Relaxed crystal structures

HgIn32Sn8S31 (P1), relaxed in r2SCAN:
{"group": "P1", "cell": {"a": 12.487, "b": 12.496, "c": 12.651, "alpha": 90.31, "beta": 90.77, "gamma": 89.25}, "sites": [["In", "1a", 0.2285, 0.2285, 0.2285], ["In", "1a", 0.0308, 0.9318, 0.2313], ["In", "1a", 0.7672, 0.7797, 0.7701], ["In", "1a", 0.2679, 0.7746, 0.7283], ["In", "1a", 0.7268, 0.2295, 0.272], ["In", "1a", 0.7247, 0.2753, 0.7692], ["In", "1a", 0.2744, 0.7222, 0.2328], ["In", "1a", 0.7723, 0.734, 0.2713], ["In", "1a", 0.2189, 0.2754, 0.7354], ["In", "1a", 0.023, 0.5719, 0.729], ["In", "1a", 0.9747, 0.4287, 0.2737], ["In", "1a", 0.4833, 0.4453, 0.2109], ["In", "1a", 0.5229, 0.571, 0.7775], ["In", "1a", 0.5254, 0.9474, 0.2744], ["In", "1a", 0.4668, 0.0742, 0.7304], ["In", "1a", 0.9668, 0.069, 0.7701], ["In", "1a", 0.7202, 0.0386, 0.563], ["In", "1a", 0.2675, 0.9716, 0.4329], ["In", "1a", 0.2464, 0.4486, 0.4462], ["In", "1a", 0.7733, 0.5306, 0.5646], ["In", "1a", 0.2658, 0.5322, 0.927], ["In", "1a", 0.7421, 0.4769, 0.0599], ["In", "1a", 0.7688, 0.9754, 0.0681], ["In", "1a", 0.2291, 0.0302, 0.9335], ["In", "1a", 0.5657, 0.7399, 0.0261], ["In", "1a", 0.4323, 0.2737, 0.9757], ["In", "1a", 0.405, 0.2689, 0.477], ["In", "1a", 0.5642, 0.7827, 0.5274], ["In", "1a", 0.9303, 0.2687, 0.5292], ["In", "1a", 0.0742, 0.7209, 0.4708], ["In", "1a", 0.0667, 0.7742, 0.9737], ["In", "1a", 0.9323, 0.2293, 0.0287], ["Sn", "1a", 0.101, 0.098, 0.1014], ["Sn", "1a", 0.897, 0.9043, 0.901], ["Sn", "1a", 0.3936, 0.9051, 0.604], ["Sn", "1a", 0.5812, 0.1262, 0.4041], ["Sn", "1a", 0.6005, 0.4017, 0.9025], ["Sn", "1a", 0.3988, 0.6092, 0.0873], ["Sn", "1a", 0.9007, 0.6001, 0.3972], ["Sn", "1a", 0.093, 0.403, 0.6015], ["Hg", "1a", 0.485, 0.5039, 0.4145], ["S", "1a", 0.5749, 0.585, 0.5815], ["S", "1a", 0.0776, 0.7426, 0.1725], ["S", "1a", 0.0718, 0.5812, 0.9205], ["S", "1a", 0.9353, 0.4234, 0.0783], ["S", "1a", 0.9177, 0.076, 0.5774], ["S", "1a", 0.076, 0.9156, 0.4236], ["S", "1a", 0.5748, 0.9312, 0.082], ["S", "1a", 0.4223, 0.0805, 0.9236], ["S", "1a", 0.9201, 0.258, 0.8291], ["S", "1a", 0.4152, 0.2628, 0.6808], ["S", "1a", 0.5775, 0.7564, 0.3289], ["S", "1a", 0.5717, 0.762, 0.8254], ["S", "1a", 0.4261, 0.2536, 0.1776], ["S", "1a", 0.9237, 0.2417, 0.3293], ["S", "1a", 0.0732, 0.7579, 0.6693], ["S", "1a", 0.1689, 0.0781, 0.7476], ["S", "1a", 0.8281, 0.9286, 0.2547], ["S", "1a", 0.6853, 0.4277, 0.2431], ["S", "1a", 0.323, 0.5771, 0.7401], ["S", "1a", 0.8206, 0.5822, 0.7527], ["S", "1a", 0.1782, 0.4232, 0.2557], ["S", "1a", 0.3241, 0.92, 0.2481], ["S", "1a", 0.6695, 0.0806, 0.7535], ["S", "1a", 0.7434, 0.177, 0.0772], ["S", "1a", 0.2547, 0.828, 0.9226], ["S", "1a", 0.264, 0.6588, 0.4254], ["S", "1a", 0.7401, 0.3311, 0.5755], ["S", "1a", 0.752, 0.8344, 0.5764], ["S", "1a", 0.2323, 0.1691, 0.4208], ["S", "1a", 0.2417, 0.3311, 0.9293], ["S", "1a", 0.755, 0.6797, 0.076]]}

CdIn32Sn8S31 (P1), relaxed in HSEsol:
{"group": "P1", "cell": {"a": 12.325, "b": 12.285, "c": 12.487, "alpha": 90.52, "beta": 90.92, "gamma": 89.11}, "sites": [["In", "1a", 0.2285, 0.2285, 0.2285], ["In", "1a", 0.0266, 0.9316, 0.2341], ["In", "1a", 0.7609, 0.7805, 0.772], ["In", "1a", 0.2634, 0.7738, 0.7309], ["In", "1a", 0.7221, 0.2327, 0.2731], ["In", "1a", 0.7201, 0.2759, 0.7718], ["In", "1a", 0.2733, 0.719, 0.2306], ["In", "1a", 0.7676, 0.7349, 0.2723], ["In", "1a", 0.2153, 0.273, 0.74], ["In", "1a", 0.0154, 0.5737, 0.7322], ["In", "1a", 0.97, 0.4272, 0.2746], ["In", "1a", 0.4786, 0.4499, 0.2322], ["In", "1a", 0.5173, 0.5714, 0.7791], ["In", "1a", 0.5195, 0.9475, 0.2759], ["In", "1a", 0.4636, 0.0734, 0.7347], ["In", "1a", 0.9629, 0.0683, 0.7718], ["In", "1a", 0.7143, 0.0372, 0.5655], ["In", "1a", 0.2648, 0.9728, 0.435], ["In", "1a", 0.2275, 0.4453, 0.4525], ["In", "1a", 0.7688, 0.5288, 0.5643], ["In", "1a", 0.2623, 0.5322, 0.9274], ["In", "1a", 0.7357, 0.4783, 0.0647], ["In", "1a", 0.7646, 0.9768, 0.0712], ["In", "1a", 0.2248, 0.0288, 0.9357], ["In", "1a", 0.5598, 0.7411, 0.0265], ["In", "1a", 0.4282, 0.275, 0.9813], ["In", "1a", 0.4032, 0.2679, 0.4824], ["In", "1a", 0.5594, 0.7821, 0.5272], ["In", "1a", 0.9223, 0.2654, 0.5296], ["In", "1a", 0.0729, 0.7196, 0.4733], ["In", "1a", 0.0626, 0.7737, 0.9775], ["In", "1a", 0.9277, 0.23, 0.0297], ["Sn", "1a", 0.0966, 0.0978, 0.1036], ["Sn", "1a", 0.8927, 0.9045, 0.9038], ["Sn", "1a", 0.3895, 0.9046, 0.6068], ["Sn", "1a", 0.5779, 0.127, 0.4052], ["Sn", "1a", 0.5951, 0.4025, 0.906], ["Sn", "1a", 0.4006, 0.6015, 0.0879], ["Sn", "1a", 0.8973, 0.6002, 0.3983], ["Sn", "1a", 0.0819, 0.3986, 0.6101], ["Cd", "1a", 0.454, 0.5015, 0.437], ["S", "1a", 0.5688, 0.583, 0.5813], ["S", "1a", 0.0734, 0.7408, 0.1764], ["S", "1a", 0.0669, 0.5798, 0.9231], ["S", "1a", 0.9308, 0.4251, 0.0793], ["S", "1a", 0.9127, 0.072, 0.5784], ["S", "1a", 0.0733, 0.9157, 0.4268], ["S", "1a", 0.5702, 0.9335, 0.0839], ["S", "1a", 0.4179, 0.0801, 0.9271], ["S", "1a", 0.9168, 0.2593, 0.8294], ["S", "1a", 0.4118, 0.2637, 0.6859], ["S", "1a", 0.5715, 0.7544, 0.3285], ["S", "1a", 0.5648, 0.7646, 0.8247], ["S", "1a", 0.4251, 0.2546, 0.1817], ["S", "1a", 0.9203, 0.2388, 0.3298], ["S", "1a", 0.068, 0.7589, 0.6718], ["S", "1a", 0.1655, 0.0748, 0.7484], ["S", "1a", 0.8233, 0.931, 0.2586], ["S", "1a", 0.6846, 0.4324, 0.2501], ["S", "1a", 0.3169, 0.5744, 0.7384], ["S", "1a", 0.8127, 0.5811, 0.7542], ["S", "1a", 0.1743, 0.4238, 0.2586], ["S", "1a", 0.3184, 0.9201, 0.2492], ["S", "1a", 0.6667, 0.0789, 0.7571], ["S", "1a", 0.7378, 0.1799, 0.0779], ["S", "1a", 0.2514, 0.8254, 0.9261], ["S", "1a", 0.2651, 0.6553, 0.4267], ["S", "1a", 0.7323, 0.3287, 0.5762], ["S", "1a", 0.7479, 0.832, 0.577], ["S", "1a", 0.2301, 0.173, 0.4231], ["S", "1a", 0.2362, 0.3296, 0.9334], ["S", "1a", 0.7513, 0.6826, 0.0765]]}
